Relaxed structures from a DFT study of an adlayer of dmbd on Ru(10-15)

They can include metastable forms and reference structures, such as a clean host or a free molecule. Learned potentials proposed many of the starting structures, and made any amorphous part.

A slab (C24H40Ru80), relaxed in rev-vdW-DF2 with the first 40 atoms held:
144
Lattice="12.5651 0 0 -1.1695 10.7792 0 0 0 27.5" pbc="T T F"
Ru 6.883 0.747 6
Ru 6.591 3.442 6
Ru 6.299 6.136 6
Ru 6.006 8.831 6
Ru 0.308 0.034 6.134
Ru 0.016 2.728 6.134
Ru -0.276 5.423 6.134
Ru -0.569 8.118 6.134
Ru 4.544 1.856 6.803
Ru 4.252 4.551 6.803
Ru 3.96 7.246 6.803
Ru 3.667 9.941 6.803
Ru 10.535 1.143 6.937
Ru 10.242 3.838 6.937
Ru 9.95 6.533 6.937
Ru 9.657 9.227 6.937
Ru 2.498 0.271 7.607
Ru 2.205 2.966 7.607
Ru 1.913 5.661 7.607
Ru 1.621 8.355 7.607
Ru 8.196 2.252 7.741
Ru 7.903 4.947 7.741
Ru 7.611 7.642 7.741
Ru 7.318 10.337 7.741
Ru 0.159 1.381 8.41
Ru -0.134 4.075 8.41
Ru -0.426 6.77 8.41
Ru -0.718 9.465 8.41
Ru 6.149 0.667 8.544
Ru 5.857 3.362 8.544
Ru 5.564 6.057 8.544
Ru 5.272 8.752 8.544
Ru 10.385 2.49 9.214
Ru 10.092 5.185 9.214
Ru 9.8 7.88 9.214
Ru 9.508 10.574 9.214
Ru 3.81 1.777 9.348
Ru 3.518 4.471 9.348
Ru 3.225 7.166 9.348
Ru 2.933 9.861 9.348
Ru 8.34 0.906 10.002
Ru 8.056 3.601 10.006
Ru 7.755 6.296 10.002
Ru 7.471 8.99 10.006
Ru 1.766 0.197 10.118
Ru 1.474 2.889 10.125
Ru 1.181 5.587 10.118
Ru 0.889 8.279 10.125
Ru 5.998 2.005 10.788
Ru 5.717 4.704 10.777
Ru 5.413 7.395 10.788
Ru 5.132 10.094 10.777
Ru 11.981 1.273 10.917
Ru 11.691 4.001 10.931
Ru 11.396 6.663 10.917
Ru 11.106 9.39 10.931
Ru 3.619 3.127 11.611
Ru 3.035 8.516 11.611
Ru 3.93 0.467 11.652
Ru 9.624 2.394 11.709
Ru 9.332 5.116 11.72
Ru 3.345 5.857 11.652
Ru 9.039 7.784 11.709
Ru 8.747 10.506 11.72
Ru 1.568 1.558 12.316
Ru 0.983 6.947 12.316
Ru 7.573 0.804 12.443
Ru 1.281 4.261 12.373
Ru 6.988 6.194 12.443
Ru 0.696 9.65 12.373
Ru 7.291 3.521 12.503
Ru 6.706 8.911 12.503
Ru 11.815 2.634 13.072
Ru 11.231 8.024 13.072
Ru 4.963 4.681 13.209
Ru 11.589 5.363 13.211
Ru 4.378 10.071 13.209
Ru 11.004 10.753 13.211
Ru 5.292 1.929 13.333
Ru 4.707 7.318 13.333
C 1.524 4.533 14.503
C 0.939 9.922 14.503
C 7.617 3.901 14.616
H 2.535 4.945 14.63
C 7.033 9.292 14.616
H 1.95 10.333 14.63
H 8.678 4.136 14.72
H 8.093 9.527 14.72
H 9.074 1.62 14.938
H 1.476 3.505 14.878
C 11.268 3.757 14.851
H 6.989 4.764 14.866
H 8.49 7.01 14.937
H 0.891 8.894 14.878
C 10.683 9.147 14.851
H 6.405 10.154 14.866
H 12.028 2.896 14.974
C 4.799 3.303 14.985
H 11.442 8.285 14.974
C 4.215 8.693 14.985
C 1.091 0.036 15.089
H 5.053 4.412 15.149
C 0.506 5.426 15.09
H 4.468 9.802 15.149
H 2.454 1.691 15.188
C 7.191 2.649 15.18
H 10.293 3.442 15.227
H 1.869 7.08 15.19
C 6.607 8.039 15.18
H 9.708 8.832 15.227
H 3.794 3.146 15.389
C 11.748 5.006 15.398
H 3.21 8.535 15.389
C 11.163 10.396 15.398
C 5.817 2.367 15.458
C 5.233 7.757 15.458
C 8.293 1.77 15.704
C 7.71 7.16 15.703
C 1.669 1.227 15.804
C 1.084 6.617 15.805
H 7.961 0.788 16.052
H 0.936 1.991 16.087
H 7.377 6.178 16.051
H 0.351 7.38 16.088
H 10.432 0.008 16.336
H 9.847 5.397 16.336
C 11.487 0.293 16.45
H 4.403 1.014 16.379
H 11.544 1.388 16.424
C 10.901 5.682 16.45
H 3.819 6.404 16.38
H 10.958 6.777 16.423
C 5.421 1.389 16.541
C 4.838 6.779 16.541
H 6.089 0.521 16.608
H 8.767 2.28 16.564
H 5.506 5.911 16.608
H 8.183 7.67 16.564
H 2.149 0.871 16.736
H 1.564 6.26 16.737
H 5.439 1.895 17.525
H 11.23 5.358 17.455
H 4.856 7.285 17.525
H 10.645 10.747 17.455

A slab (C24H40Ru80), relaxed in rev-vdW-DF2 with the first 40 atoms held:
144
Lattice="12.5651 0 0 -1.1695 10.7792 0 0 0 27.5" pbc="T T F"
Ru 6.883 0.747 6
Ru 6.591 3.442 6
Ru 6.299 6.136 6
Ru 6.006 8.831 6
Ru 0.308 0.034 6.134
Ru 0.016 2.728 6.134
Ru -0.276 5.423 6.134
Ru -0.569 8.118 6.134
Ru 4.544 1.856 6.803
Ru 4.252 4.551 6.803
Ru 3.96 7.246 6.803
Ru 3.667 9.941 6.803
Ru 10.535 1.143 6.937
Ru 10.242 3.838 6.937
Ru 9.95 6.533 6.937
Ru 9.657 9.227 6.937
Ru 2.498 0.271 7.607
Ru 2.205 2.966 7.607
Ru 1.913 5.661 7.607
Ru 1.621 8.355 7.607
Ru 8.196 2.252 7.741
Ru 7.903 4.947 7.741
Ru 7.611 7.642 7.741
Ru 7.318 10.337 7.741
Ru 0.159 1.381 8.41
Ru -0.134 4.075 8.41
Ru -0.426 6.77 8.41
Ru -0.718 9.465 8.41
Ru 6.149 0.667 8.544
Ru 5.857 3.362 8.544
Ru 5.564 6.057 8.544
Ru 5.272 8.752 8.544
Ru 10.385 2.49 9.214
Ru 10.092 5.185 9.214
Ru 9.8 7.88 9.214
Ru 9.508 10.574 9.214
Ru 3.81 1.777 9.348
Ru 3.518 4.471 9.348
Ru 3.225 7.166 9.348
Ru 2.933 9.861 9.348
Ru 8.34 0.907 10.005
Ru 8.049 3.602 10.005
Ru 7.755 6.297 10.004
Ru 7.464 8.992 10.005
Ru 1.774 0.177 10.107
Ru 1.479 2.871 10.125
Ru 1.189 5.567 10.107
Ru 0.894 8.261 10.125
Ru 5.994 2.015 10.789
Ru 5.717 4.709 10.777
Ru 5.41 7.405 10.789
Ru 5.132 10.099 10.778
Ru 11.977 1.291 10.924
Ru 11.688 4.006 10.946
Ru 11.392 6.68 10.923
Ru 11.104 9.396 10.946
Ru 3.631 3.116 11.6
Ru 3.046 8.505 11.6
Ru 3.917 0.497 11.665
Ru 9.626 2.414 11.702
Ru 9.315 5.107 11.712
Ru 3.332 5.886 11.665
Ru 9.041 7.804 11.702
Ru 8.731 10.496 11.713
Ru 1.318 4.233 12.295
Ru 0.733 9.623 12.294
Ru 1.556 1.538 12.375
Ru 0.97 6.926 12.376
Ru 7.567 0.805 12.451
Ru 7.276 3.496 12.52
Ru 6.982 6.194 12.45
Ru 6.692 8.886 12.521
Ru 11.883 2.642 13.119
Ru 11.297 8.032 13.119
Ru 4.946 4.702 13.204
Ru 11.585 5.319 13.178
Ru 4.361 10.091 13.204
Ru 11.003 10.709 13.178
Ru 5.325 1.922 13.389
Ru 4.739 7.312 13.388
C 1.144 1.858 14.501
C 0.551 7.239 14.504
H 9.922 0.703 14.613
C 10.952 1.059 14.591
H 9.325 6.099 14.596
C 10.357 6.452 14.583
H 10.899 2.201 14.743
H 8.684 3.056 14.747
C 7.614 3.282 14.654
H 10.305 7.595 14.737
C 7.027 8.675 14.656
H 2.159 2.188 14.769
H 0.475 2.725 14.8
H 1.569 7.564 14.771
H -0.113 8.111 14.801
H 8.097 8.454 14.751
C 4.681 3.519 14.96
H 7.404 4.291 15.03
C 4.092 8.904 14.958
H 6.812 9.684 15.031
C 0.727 0.581 15.125
H 5.204 4.548 15.104
C 0.127 5.966 15.131
H 4.609 9.935 15.105
H 1.577 10.645 15.239
C 11.92 0.284 15.344
C 6.779 2.24 15.288
H 3.631 3.595 15.265
H 2.141 5.238 15.259
C 11.318 5.674 15.342
C 6.193 7.632 15.289
H 3.041 8.975 15.262
H 8.419 0.858 15.554
C 5.4 2.419 15.569
H 7.839 6.256 15.562
C 4.813 7.806 15.568
C 1.21 5.206 15.846
C 0.648 10.6 15.829
H 0.953 4.158 16.041
H 0.401 9.549 16.014
C 7.526 1.203 16.084
H 9.836 4.291 16.081
C 6.942 6.597 16.088
H 9.279 9.671 16.089
H 6.926 0.329 16.363
C 10.833 4.665 16.35
H 6.344 5.719 16.362
C 10.275 10.052 16.354
H 11.506 3.804 16.46
H 10.954 9.195 16.463
H 4.829 0.554 16.577
H 4.248 5.937 16.572
C 4.707 1.642 16.663
H 3.632 1.861 16.663
C 4.119 7.025 16.658
H 3.043 7.237 16.652
H 2.019 0.286 16.812
H 1.41 5.681 16.824
H 7.879 1.675 17.023
H 7.287 7.068 17.029
H 10.751 5.147 17.343
H 10.193 10.535 17.346
H 5.109 1.943 17.648
H 4.514 7.328 17.645

A slab (C30H50Ru80), relaxed in rev-vdW-DF2 with the first 40 atoms held:
160
Lattice="12.5651 0 0 -1.1695 10.7792 0 0 0 27.5" pbc="T T F"
Ru 6.883 0.747 6
Ru 6.591 3.442 6
Ru 6.299 6.136 6
Ru 6.006 8.831 6
Ru 0.308 0.034 6.134
Ru 0.016 2.728 6.134
Ru -0.276 5.423 6.134
Ru -0.569 8.118 6.134
Ru 4.544 1.856 6.803
Ru 4.252 4.551 6.803
Ru 3.96 7.246 6.803
Ru 3.667 9.941 6.803
Ru 10.535 1.143 6.937
Ru 10.242 3.838 6.937
Ru 9.95 6.533 6.937
Ru 9.657 9.227 6.937
Ru 2.498 0.271 7.607
Ru 2.205 2.966 7.607
Ru 1.913 5.661 7.607
Ru 1.621 8.355 7.607
Ru 8.196 2.252 7.741
Ru 7.903 4.947 7.741
Ru 7.611 7.642 7.741
Ru 7.318 10.337 7.741
Ru 0.159 1.381 8.41
Ru -0.134 4.075 8.41
Ru -0.426 6.77 8.41
Ru -0.718 9.465 8.41
Ru 6.149 0.667 8.544
Ru 5.857 3.362 8.544
Ru 5.564 6.057 8.544
Ru 5.272 8.752 8.544
Ru 10.385 2.49 9.214
Ru 10.092 5.185 9.214
Ru 9.8 7.88 9.214
Ru 9.508 10.574 9.214
Ru 3.81 1.777 9.348
Ru 3.518 4.471 9.348
Ru 3.225 7.166 9.348
Ru 2.933 9.861 9.348
Ru 8.351 0.897 10.014
Ru 8.044 3.596 10.006
Ru 7.771 6.307 10.022
Ru 7.483 8.972 10.03
Ru 1.766 0.19 10.117
Ru 1.467 2.877 10.109
Ru 1.181 5.58 10.107
Ru 0.898 8.271 10.115
Ru 5.994 2.008 10.782
Ru 5.697 4.701 10.776
Ru 5.39 7.406 10.78
Ru 5.12 10.099 10.786
Ru 11.979 1.29 10.947
Ru 11.668 3.998 10.944
Ru 11.392 6.687 10.951
Ru 11.09 9.372 10.957
Ru 3.927 0.451 11.627
Ru 3.604 3.112 11.59
Ru 3.353 5.827 11.627
Ru 3.069 8.505 11.643
Ru 9.634 2.378 11.711
Ru 8.79 10.499 11.691
Ru 9.335 5.081 11.761
Ru 9.015 7.811 11.916
Ru 1.623 1.522 12.299
Ru 1.309 4.233 12.298
Ru 0.708 9.638 12.31
Ru 1.051 6.946 12.363
Ru 7.543 0.841 12.461
Ru 7.236 3.521 12.463
Ru 6.911 6.21 12.52
Ru 6.642 8.887 12.468
Ru 11.867 2.649 13.133
Ru 11.348 7.991 13.112
Ru 4.908 4.572 13.224
Ru 11.677 5.328 13.168
Ru 11.087 10.774 13.172
Ru 5.336 1.91 13.324
Ru 4.63 7.327 13.334
Ru 4.354 10.022 13.308
H 9.515 5.128 13.682
C 8.35 5.171 13.83
C 8.734 7.658 14.195
H 7.862 0.955 14.37
H 9.381 2.668 14.389
H 8.067 4.263 14.413
C 7.894 6.427 14.408
C 1.657 7.198 14.419
H 6.965 9 14.447
H 1.795 9.77 14.372
H 8.582 9.822 14.465
C 0.244 4.079 14.627
C 6.73 0.984 14.666
C 10.431 2.688 14.731
H 0.325 2.908 14.656
C 10.137 7.536 14.732
C 8.055 8.901 14.747
H 1.296 4.367 14.806
H 1.269 6.267 14.836
H 1.018 8.011 14.823
C 2.809 9.887 14.787
H -0.687 10.121 14.819
C 3.076 7.359 14.897
H 5.395 10.646 14.889
C 4.912 3.029 15.091
H 4.955 4.187 15.126
H 10.35 6.524 15.111
H 2.079 1.116 15.234
H 10.595 1.71 15.221
C 3.526 8.717 15.223
H 3.846 2.826 15.323
H 2.88 10.77 15.432
C 11.149 10.758 15.441
H 10.383 8.277 15.513
H 3.138 5.304 15.568
C 10.661 3.798 15.702
C 11.852 4.489 15.675
C 7.143 6.34 15.716
H 10.178 10.307 15.651
H 6.682 5.351 15.834
H 6.351 7.095 15.781
C 3.409 6.301 15.945
H 7.976 8.864 15.856
C 6.717 1.643 16.019
C 1.704 1.311 16.25
C 5.796 2.609 16.236
H 4.465 6.274 16.24
C 0.325 0.747 16.428
H 1.718 2.403 16.408
H 8.633 3.704 16.442
H -0.297 6.522 16.35
H 5.327 8.429 16.493
C 4.347 8.924 16.486
H 8.736 1.213 16.618
H 7.833 6.505 16.568
C -0.302 5.487 16.728
H 4.504 9.994 16.669
C 9.631 4.02 16.775
H 2.813 6.481 16.865
H 2.414 0.881 16.98
C 7.711 1.114 17.015
H 9.569 5.07 17.097
H 0.724 5.279 17.072
H 7.56 0.038 17.205
H 3.781 8.529 17.349
H 5.652 4.369 17.491
C 5.53 3.274 17.558
H 11.603 5.454 17.604
H 9.562 10.242 17.585
C 12.178 1.047 17.682
H 9.875 3.411 17.667
H 4.481 3.103 17.857
H 7.681 1.634 17.981
H 0.169 3.125 17.963
C 11.112 0.337 18.115
H 6.176 2.911 18.369
C 0.137 2.182 18.529
H 1.163 1.981 18.875
H 10.603 0.606 19.042
H 12.071 2.331 19.414

A slab (C30H50Ru80), relaxed in rev-vdW-DF2 with the first 40 atoms held:
160
Lattice="12.5651 0 0 -1.1695 10.7792 0 0 0 27.5" pbc="T T F"
Ru 6.883 0.747 6
Ru 6.591 3.442 6
Ru 6.299 6.136 6
Ru 6.006 8.831 6
Ru 0.308 0.034 6.134
Ru 0.016 2.728 6.134
Ru -0.276 5.423 6.134
Ru -0.569 8.118 6.134
Ru 4.544 1.856 6.803
Ru 4.252 4.551 6.803
Ru 3.96 7.246 6.803
Ru 3.667 9.941 6.803
Ru 10.535 1.143 6.937
Ru 10.242 3.838 6.937
Ru 9.95 6.533 6.937
Ru 9.657 9.227 6.937
Ru 2.498 0.271 7.607
Ru 2.205 2.966 7.607
Ru 1.913 5.661 7.607
Ru 1.621 8.355 7.607
Ru 8.196 2.252 7.741
Ru 7.903 4.947 7.741
Ru 7.611 7.642 7.741
Ru 7.318 10.337 7.741
Ru 0.159 1.381 8.41
Ru -0.134 4.075 8.41
Ru -0.426 6.77 8.41
Ru -0.718 9.465 8.41
Ru 6.149 0.667 8.544
Ru 5.857 3.362 8.544
Ru 5.564 6.057 8.544
Ru 5.272 8.752 8.544
Ru 10.385 2.49 9.214
Ru 10.092 5.185 9.214
Ru 9.8 7.88 9.214
Ru 9.508 10.574 9.214
Ru 3.81 1.777 9.348
Ru 3.518 4.471 9.348
Ru 3.225 7.166 9.348
Ru 2.933 9.861 9.348
Ru 8.336 0.913 10.009
Ru 8.056 3.598 10.011
Ru 7.761 6.311 10.027
Ru 7.487 8.975 10.024
Ru 1.754 0.182 10.117
Ru 1.492 2.894 10.128
Ru 1.177 5.585 10.128
Ru 0.898 8.286 10.14
Ru 5.987 2.013 10.81
Ru 5.697 4.715 10.767
Ru 5.39 7.408 10.791
Ru 5.142 10.112 10.758
Ru 11.966 1.298 10.925
Ru 11.675 3.982 10.939
Ru 11.38 6.675 10.95
Ru 11.074 9.389 10.949
Ru 3.902 0.446 11.599
Ru 3.369 5.81 11.606
Ru 3.058 8.475 11.621
Ru 9.618 2.39 11.704
Ru 3.664 3.111 11.652
Ru 8.733 10.523 11.705
Ru 9.321 5.092 11.773
Ru 9.01 7.799 11.856
Ru 1.594 1.542 12.302
Ru 1.292 4.209 12.337
Ru 0.992 6.962 12.348
Ru 0.68 9.6 12.337
Ru 6.667 8.963 12.448
Ru 7.561 0.818 12.456
Ru 7.225 3.512 12.491
Ru 6.984 6.127 12.504
Ru 12.24 0.033 13.117
Ru 11.782 2.614 13.133
Ru 11.25 8.034 13.106
Ru 11.636 5.339 13.212
Ru 4.353 9.991 13.169
Ru 4.954 4.664 13.319
Ru 4.79 7.393 13.318
Ru 5.274 1.923 13.368
H 9.581 5.099 13.581
C 8.375 5.161 13.875
H 2.099 7.289 13.883
C 9.139 8.098 14.024
H 8.393 8.945 14.1
H 8.194 4.071 14.178
H 10.018 8.845 14.309
C 1.84 4.4 14.383
H 2.907 4.658 14.461
H 1.777 0.974 14.555
H 0.79 10.004 14.621
C 1.176 0.028 14.661
H 10.156 0.042 14.703
H 10.543 1.7 14.718
C 0.954 5.513 14.709
C 11.053 0.694 14.771
C 1.539 6.887 14.81
C 5.027 0.432 14.912
H 1.633 3.462 14.915
H 7.664 0.725 14.972
C 11.571 4.034 15.04
H 4.412 10.197 15.023
H -0.321 3.133 15.117
H 6.667 7.227 15.133
H 3.974 0.28 15.18
C 8.516 5.915 15.157
C 8.914 7.217 15.203
H 0.835 7.651 15.152
C 5.799 7.892 15.169
C -0.339 5.299 15.294
H 6.213 5.313 15.318
H 6.122 8.929 15.319
C 5.149 5.083 15.419
H 2.427 6.883 15.458
C 5.735 1.461 15.643
H 10.627 3.869 15.569
C 7.225 1.254 15.839
H 4.991 4.08 15.828
H 3.025 1.947 15.934
C 0.497 0.041 16.004
H 7.787 2.191 15.953
H 11.599 7.276 15.999
C 11.784 0.49 16.061
C 4.737 7.459 16.063
H 7.79 4.171 16.209
C 4.431 6.106 16.171
C 8.232 5.149 16.434
C 11.736 6.245 16.36
C 9 7.966 16.514
H 9.852 8.664 16.516
H 8.09 8.581 16.65
H 3.017 8.703 16.649
H 7.433 0.638 16.738
C 4.992 2.078 16.771
C 3.646 2.196 16.795
H 2.84 4.782 16.797
H 10.781 5.911 16.77
C 4.057 8.482 16.947
H 4.605 9.434 16.94
H 9.149 4.961 17.019
H 0.449 9.292 17.004
H 7.532 5.684 17.095
C 3.434 5.617 17.192
H -0.097 6.277 17.188
C 0.146 10.342 17.171
H 2.249 0.14 17.28
H 10.079 0.174 17.348
C 11.006 0.774 17.315
H 10.686 1.832 17.325
H 9.09 7.315 17.393
H 2.749 6.396 17.55
H 3.133 2.596 17.67
H 6.506 3.314 17.715
C 5.783 2.526 17.976
H 4.023 8.138 17.993
H 3.976 5.223 18.072
H -0.397 10.38 18.125
H 11.571 0.587 18.238
H 6.362 1.699 18.416
H 5.113 2.924 18.75

A slab (C30H50Ru80), relaxed in rev-vdW-DF2 with the first 40 atoms held:
160
Lattice="12.5651 0 0 -1.1695 10.7792 0 0 0 27.5" pbc="T T F"
Ru 6.883 0.747 6
Ru 6.591 3.442 6
Ru 6.299 6.136 6
Ru 6.006 8.831 6
Ru 0.308 0.034 6.134
Ru 0.016 2.728 6.134
Ru -0.276 5.423 6.134
Ru -0.569 8.118 6.134
Ru 4.544 1.856 6.803
Ru 4.252 4.551 6.803
Ru 3.96 7.246 6.803
Ru 3.667 9.941 6.803
Ru 10.535 1.143 6.937
Ru 10.242 3.838 6.937
Ru 9.95 6.533 6.937
Ru 9.657 9.227 6.937
Ru 2.498 0.271 7.607
Ru 2.205 2.966 7.607
Ru 1.913 5.661 7.607
Ru 1.621 8.355 7.607
Ru 8.196 2.252 7.741
Ru 7.903 4.947 7.741
Ru 7.611 7.642 7.741
Ru 7.318 10.337 7.741
Ru 0.159 1.381 8.41
Ru -0.134 4.075 8.41
Ru -0.426 6.77 8.41
Ru -0.718 9.465 8.41
Ru 6.149 0.667 8.544
Ru 5.857 3.362 8.544
Ru 5.564 6.057 8.544
Ru 5.272 8.752 8.544
Ru 10.385 2.49 9.214
Ru 10.092 5.185 9.214
Ru 9.8 7.88 9.214
Ru 9.508 10.574 9.214
Ru 3.81 1.777 9.348
Ru 3.518 4.471 9.348
Ru 3.225 7.166 9.348
Ru 2.933 9.861 9.348
Ru 8.342 0.915 10
Ru 8.062 3.601 10.02
Ru 7.763 6.298 10.026
Ru 7.462 8.986 10.009
Ru 1.768 0.189 10.139
Ru 1.469 2.884 10.112
Ru 1.184 5.562 10.132
Ru 0.896 8.281 10.142
Ru 5.965 2.013 10.793
Ru 5.711 4.719 10.771
Ru 5.415 7.41 10.768
Ru 5.122 10.093 10.755
Ru 11.952 1.333 10.922
Ru 11.101 9.35 10.911
Ru 11.678 3.991 10.953
Ru 11.383 6.709 10.959
Ru 3.92 0.431 11.644
Ru 3.619 3.076 11.638
Ru 3.346 5.835 11.627
Ru 3.057 8.5 11.639
Ru 9.038 7.82 11.722
Ru 8.722 10.468 11.703
Ru 9.556 2.389 11.782
Ru 9.333 5.13 11.779
Ru 1.022 6.953 12.314
Ru 0.716 9.6 12.325
Ru 1.503 1.535 12.361
Ru 1.283 4.267 12.407
Ru 6.68 8.912 12.449
Ru 7.523 0.811 12.461
Ru 7.235 3.504 12.471
Ru 6.918 6.24 12.467
Ru 10.844 10.666 13.022
Ru 11.826 2.601 13.155
Ru 4.954 4.63 13.203
Ru 11.62 5.352 13.161
Ru 4.716 7.312 13.341
Ru 11.431 8.073 13.28
Ru 4.378 10.002 13.269
Ru 5.228 1.927 13.368
H 8.697 4.886 13.621
C 8.857 2.33 13.798
C 9.722 5.137 14.112
H 8.468 1.328 14.176
H 8.035 3.06 14.185
H 1.683 1.489 14.264
C 1.095 5.122 14.397
H 1.787 5.994 14.424
C 0.72 2.034 14.638
C 10.104 2.637 14.598
H 0.114 5.719 14.684
H 9.544 6.047 14.685
H 3.121 2.34 14.819
C 10.362 4.051 14.835
C 11.496 9.604 14.842
H 7.672 9.439 14.862
H 10.571 10.271 14.936
H 5.755 4.515 14.969
C 3.986 1.748 15.109
H 3.906 4.241 15.101
H 9.209 8.178 15.133
H -0.148 10.131 15.112
H 0.26 1.187 15.156
H 7.492 7.038 15.317
C 5.554 9.11 15.349
H 10.196 0.654 15.431
C 4.117 7.085 15.393
C 5.417 7.673 15.438
H 1.426 8.779 15.358
C 4.453 9.995 15.395
H 3.752 0.744 15.46
C 4.902 3.988 15.533
H 3.232 7.715 15.477
H 7.984 0.043 15.587
C 5.069 2.509 15.63
C 1.36 4.293 15.621
C 11.305 8.361 15.569
C 6.902 9.731 15.596
H 5.873 0.218 15.722
C 1.177 2.954 15.72
H 3.468 9.627 15.701
C 10.28 1.693 15.778
H 3.98 6.098 15.816
C 6.617 6.925 15.971
C 9.886 8.065 15.991
H 6.428 5.858 16.091
H 7.586 3.352 16.246
C 10.836 4.446 16.216
H 11.209 5.475 16.218
H 11.243 1.801 16.288
C 1.094 8.423 16.34
H 9.755 7.057 16.403
H 9.482 1.853 16.525
H 4.963 4.486 16.518
H 11.625 3.799 16.608
C -0.191 8.083 16.562
H 7.271 9.433 16.595
H 1.82 6.127 16.68
C 5.928 2.12 16.785
H 9.553 8.779 16.77
H 1.445 1.181 16.949
H 9.977 4.39 16.913
C 1.739 5.054 16.873
C 7.134 2.685 16.985
H 6.895 7.316 16.968
C 1.389 2.274 17.06
H 1.845 8.337 17.127
H 2.694 4.704 17.302
H 4.754 0.424 17.523
H 2.316 2.607 17.55
H 0.98 4.914 17.663
H 0.565 2.495 17.766
C 5.284 1.312 17.89
H 7.696 2.51 17.904
H 11.465 6.606 17.893
C -0.599 7.584 17.928
H 4.531 1.936 18.402
H 11.256 8.281 18.403
H 6.027 0.994 18.635
H 0.279 7.491 18.581
